Relaxed structures: P42/mnm MoO2(101) on P-3m1 CaMg2As2(0001)

4 cells of MoO2(101) on 7 of CaMg2As2(0001), with [12-1] along [5-4-10]; the film is strained by +2.3% and +1.1% in the plane and −1.1% along its normal. The learned potential PET-MAD placed the film on the substrate, for up to three pairs of terminations. DFT then relaxed up to 6 Å on each side of the interface, with the rest of the substrate held and the rest of the film rigid, and the same atoms of each slab alone.

The interface (42 As, 21 Ca, 42 Mg, 40 Mo and 80 O atoms), relaxed in r2SCAN+rVV10:
225
Lattice="-2.1677 11.2638 0 -8.6709 -7.5092 0 0 0 44.8" pbc="T T F"
Mg -8.674 -2.499 6.843
Mg -4.338 -2.499 6.843
Mg -6.506 1.256 6.843
Mg -2.171 1.256 6.843
Mg -8.674 5.011 6.843
Mg -4.338 5.011 6.843
Mg -2.171 8.765 6.843
As -8.673 -5.003 7.461
As -6.505 -1.248 7.461
As -2.17 -1.248 7.461
As -8.673 2.506 7.461
As -4.337 2.506 7.461
As -6.505 6.261 7.461
As -2.17 6.261 7.461
Ca -8.667 -7.505 9.296
Ca -6.5 -3.75 9.296
Ca -8.667 0.004 9.296
Ca -4.332 0.004 9.296
Ca -6.5 3.759 9.296
Ca -2.164 3.759 9.296
Ca -4.332 7.513 9.296
As -8.671 -2.504 11.043
As -4.335 -2.504 11.043
As -6.503 1.251 11.043
As -2.167 1.251 11.043
As -8.671 5.006 11.043
As -4.335 5.006 11.043
As -2.167 8.76 11.043
Mg -8.671 -5.006 11.862
Mg -6.503 -1.251 11.862
Mg -2.168 -1.251 11.862
Mg -8.671 2.503 11.862
Mg -4.335 2.503 11.862
Mg -6.503 6.258 11.862
Mg -2.168 6.258 11.862
Mg -8.671 -2.503 13.764
Mg -4.335 -2.503 13.764
Mg -6.503 1.252 13.764
Mg -2.168 1.252 13.764
Mg -8.671 5.006 13.764
Mg -4.335 5.006 13.764
Mg -2.168 8.761 13.764
As -8.671 -5.006 14.582
As -6.503 -1.251 14.582
As -2.168 -1.251 14.582
As -8.671 2.503 14.582
As -4.335 2.503 14.582
As -6.503 6.258 14.582
As -2.168 6.258 14.582
Ca -6.503 -3.755 16.362
Ca -8.671 0 16.362
Ca -4.335 0 16.362
Ca 0 0 16.362
Ca -6.503 3.755 16.362
Ca -2.168 3.755 16.362
Ca -4.335 7.509 16.362
As -8.671 -2.503 18.142
As -4.335 -2.503 18.142
As -6.503 1.252 18.142
As -2.168 1.252 18.142
As -8.671 5.006 18.142
As -4.335 5.006 18.142
As -2.168 8.761 18.142
Mg -8.671 -5.006 18.961
Mg -6.503 -1.251 18.961
Mg -2.168 -1.251 18.961
Mg -8.671 2.503 18.961
Mg -4.335 2.503 18.961
Mg -6.503 6.258 18.961
Mg -2.168 6.258 18.961
Mg -8.671 -2.503 20.863
Mg -4.335 -2.503 20.863
Mg -6.503 1.252 20.863
Mg -2.168 1.252 20.863
Mg -8.671 5.006 20.863
Mg -4.335 5.006 20.863
Mg -2.168 8.761 20.863
As -6.53 -1.27 21.642
As -8.663 -5.024 21.699
As -2.148 -1.264 21.731
As -8.689 2.499 21.678
As -4.296 2.518 21.652
As -6.498 6.272 21.674
As -2.171 6.269 21.71
Ca -4.37 -0.053 23.285
Ca -6.476 3.764 23.336
Ca -2.087 3.789 23.44
Ca -6.511 -3.789 23.463
Ca -8.715 0.034 23.52
Ca -4.347 7.505 23.513
Ca -10.73 3.699 23.622
As -6.332 1.225 24.759
As -4.489 5.127 25.228
As -8.709 -2.658 25.343
As -4.833 -2.266 25.262
As -1.968 1.402 25.316
As -8.386 4.75 25.261
As -2.309 8.713 25.604
Mg -4.243 2.54 25.684
Mg -2.471 -1.113 25.767
Mg -8.267 -5.07 26.25
Mg -2.338 6.215 26.25
Mg -7.006 -0.872 26.32
Mg -6.514 6.417 26.361
Mg -7.091 2.722 26.688
O -5.149 2.844 27.429
O -6.163 -4.499 27.544
O -8.207 -6.664 27.6
O -9.465 -0.819 27.64
O -7.102 0.728 27.648
O -2.535 4.515 27.569
O -5.745 8.096 27.642
O -1.888 -0.864 27.654
Mo -5.454 -2.793 27.935
Mo -4.431 4.695 27.929
Mo -8.534 4.857 27.941
Mo -9.364 -2.741 27.976
Mo -9.063 0.945 28.016
Mo -1.429 0.916 27.981
Mo -3.963 8.487 28.006
Mo -5.231 0.957 28.164
O -6.346 5.209 28.346
O -8.231 2.936 28.422
O -7.406 -2.26 28.496
O -4.972 -0.894 28.49
O -3.74 6.591 28.465
O -3.198 1.386 28.628
O -0.573 2.898 28.572
O -2.071 8.97 28.773
O -3.946 3.997 29.731
O -6.825 -5.753 29.779
O -5.013 -3.48 29.803
O -2.472 -2.064 29.81
O -8.327 0.3 29.803
O -0.724 0.291 29.808
O -5.758 1.759 29.805
O -1.389 5.452 29.794
Mo -8.661 -5.368 30.476
Mo -8.131 -1.58 30.457
Mo -4.313 -1.646 30.494
Mo -7.626 2.15 30.493
Mo -3.804 2.168 30.492
Mo -7.047 5.926 30.46
Mo -3.205 5.872 30.465
Mo -2.752 9.701 30.515
O -8.12 -3.499 30.978
O -6.2 -1.336 30.986
O -3.807 0.239 30.994
O -9.485 2.441 30.988
O -1.882 2.421 30.987
O -7.053 4.013 30.965
O -5.117 6.157 30.968
O -2.723 7.747 31.008
O -8.305 -6.448 32.101
O -5.902 -4.847 32.081
O -3.97 -2.704 32.105
O -9.154 -1.097 32.093
O -1.583 -1.077 32.14
O -7.237 1.059 32.087
O -4.826 2.672 32.101
O -2.891 4.807 32.092
Mo -7.781 -4.588 32.64
Mo -7.241 -0.832 32.638
Mo -3.446 -0.833 32.64
Mo -10.493 2.922 32.638
Mo -6.697 2.921 32.64
Mo -2.906 2.922 32.638
Mo -6.157 6.677 32.638
Mo -2.362 6.676 32.64
O -7.161 -2.728 33.352
O -5.311 -0.488 33.358
O -2.825 1.026 33.352
O -8.562 3.266 33.358
O -0.975 3.266 33.358
O -6.077 4.781 33.352
O -4.227 7.021 33.358
O -1.741 8.536 33.352
O -7.102 -5.341 34.405
O -4.638 -3.808 34.404
O -2.767 -1.587 34.405
O -7.889 -0.053 34.404
O -0.302 -0.053 34.404
O -6.018 2.168 34.405
O -3.554 3.701 34.404
O -1.683 5.922 34.405
Mo -6.441 -3.517 35.134
Mo -9.693 0.237 35.134
Mo -2.106 0.237 35.134
Mo -5.987 0.339 35.134
Mo -5.357 3.992 35.134
Mo -9.239 4.093 35.134
Mo -1.652 4.093 35.134
Mo -4.903 7.848 35.134
O -8.363 -3.255 35.67
O -6.003 -1.599 35.676
O -4.028 0.499 35.67
O -9.255 2.156 35.676
O -1.668 2.156 35.676
O -7.279 4.254 35.67
O -4.919 5.91 35.676
O -2.944 8.008 35.67
O -8.028 -6.621 36.835
O -6.035 -4.546 36.833
O -3.693 -2.866 36.835
O -9.287 -0.791 36.833
O -1.7 -0.791 36.833
O -6.944 0.888 36.835
O -4.951 2.964 36.833
O -2.609 4.643 36.835
Mo -9.273 -2.821 37.278
Mo -5.703 -2.563 37.281
Mo -4.938 0.933 37.278
Mo -8.954 1.192 37.281
Mo -1.367 1.192 37.281
Mo -8.19 4.688 37.278
Mo -4.619 4.946 37.281
Mo -3.854 8.442 37.278
O -7.43 -2.506 37.984
O -5.129 -0.784 37.985
O -3.094 1.249 37.984
O -8.381 2.971 37.985
O -0.794 2.97 37.985
O -6.346 5.003 37.984
O -4.045 6.725 37.985
O -2.01 8.758 37.984

The strained slab of P42/mnm MoO2(101) alone (40 Mo and 80 O atoms), relaxed in r2SCAN+rVV10:
120
Lattice="-2.1677 11.2638 0 -8.6709 -7.5092 0 0 0 24" pbc="T T F"
O -8.114 -6.608 6.787
O -5.98 -4.689 6.788
O -3.778 -2.853 6.787
O -9.232 -0.934 6.788
O -1.645 -0.934 6.788
O -7.03 0.901 6.787
O -4.896 2.821 6.788
O -2.694 4.656 6.787
Mo -5.629 -2.95 7.321
Mo -8.881 0.805 7.321
Mo -1.294 0.804 7.321
Mo -5.26 1.004 7.321
Mo -4.545 4.559 7.321
Mo -8.512 4.758 7.321
Mo -0.925 4.758 7.321
Mo -4.176 8.513 7.321
O -7.332 -2.392 7.916
O -4.946 -0.761 7.918
O -2.996 1.363 7.916
O -8.198 2.994 7.919
O -0.611 2.994 7.919
O -6.248 5.117 7.916
O -3.862 6.748 7.918
O -1.912 8.872 7.916
O -6.785 -5.711 9.03
O -4.904 -3.501 9.031
O -2.45 -1.956 9.03
O -8.156 0.254 9.032
O -0.569 0.254 9.031
O -5.701 1.799 9.03
O -3.821 4.009 9.032
O -1.366 5.553 9.03
Mo -8.643 -5.37 9.77
Mo -8.087 -1.631 9.768
Mo -4.307 -1.616 9.77
Mo -7.559 2.139 9.77
Mo -3.752 2.123 9.768
Mo -7.003 5.878 9.768
Mo -3.223 5.894 9.77
Mo -2.668 9.632 9.768
O -8.128 -3.507 10.299
O -6.168 -1.387 10.298
O -3.792 0.247 10.299
O -9.42 2.367 10.298
O -1.833 2.367 10.298
O -7.044 4.002 10.299
O -5.085 6.122 10.298
O -2.708 7.757 10.298
O -8.251 -6.479 11.369
O -5.875 -4.842 11.368
O -3.916 -2.724 11.369
O -9.127 -1.087 11.368
O -1.54 -1.087 11.368
O -7.168 1.03 11.369
O -4.791 2.667 11.368
O -2.832 4.785 11.369
Mo -7.75 -4.612 11.929
Mo -7.21 -0.856 11.927
Mo -3.414 -0.857 11.929
Mo -10.461 2.899 11.927
Mo -6.666 2.898 11.929
Mo -2.874 2.899 11.927
Mo -6.126 6.653 11.927
Mo -2.33 6.652 11.929
O -7.129 -2.752 12.641
O -5.279 -0.512 12.647
O -2.794 1.003 12.641
O -8.531 3.243 12.647
O -0.944 3.243 12.647
O -6.045 4.757 12.641
O -4.195 6.997 12.647
O -1.71 8.512 12.641
O -7.071 -5.365 13.694
O -4.606 -3.832 13.693
O -2.735 -1.611 13.694
O -7.858 -0.077 13.693
O -0.271 -0.077 13.693
O -5.987 2.144 13.694
O -3.522 3.677 13.693
O -1.651 5.899 13.694
Mo -6.41 -3.541 14.423
Mo -9.662 0.214 14.423
Mo -2.075 0.214 14.423
Mo -5.955 0.315 14.423
Mo -5.326 3.968 14.423
Mo -9.207 4.07 14.423
Mo -1.62 4.07 14.423
Mo -4.872 7.824 14.423
O -8.332 -3.279 14.959
O -5.972 -1.623 14.965
O -3.996 0.475 14.959
O -9.223 2.132 14.965
O -1.636 2.132 14.965
O -7.248 4.23 14.959
O -4.888 5.886 14.965
O -2.912 7.985 14.959
O -7.997 -6.645 16.124
O -6.003 -4.569 16.122
O -3.661 -2.89 16.124
O -9.255 -0.815 16.122
O -1.668 -0.815 16.122
O -6.913 0.864 16.124
O -4.92 2.94 16.122
O -2.577 4.619 16.124
Mo -9.242 -2.845 16.567
Mo -5.671 -2.587 16.57
Mo -4.907 0.909 16.567
Mo -8.923 1.168 16.57
Mo -1.336 1.168 16.57
Mo -8.158 4.664 16.567
Mo -4.587 4.923 16.57
Mo -3.823 8.419 16.567
O -7.398 -2.53 17.273
O -5.098 -0.808 17.274
O -3.063 1.225 17.273
O -8.349 2.947 17.274
O -0.762 2.947 17.274
O -6.314 4.98 17.273
O -4.014 6.701 17.274
O -1.979 8.734 17.273
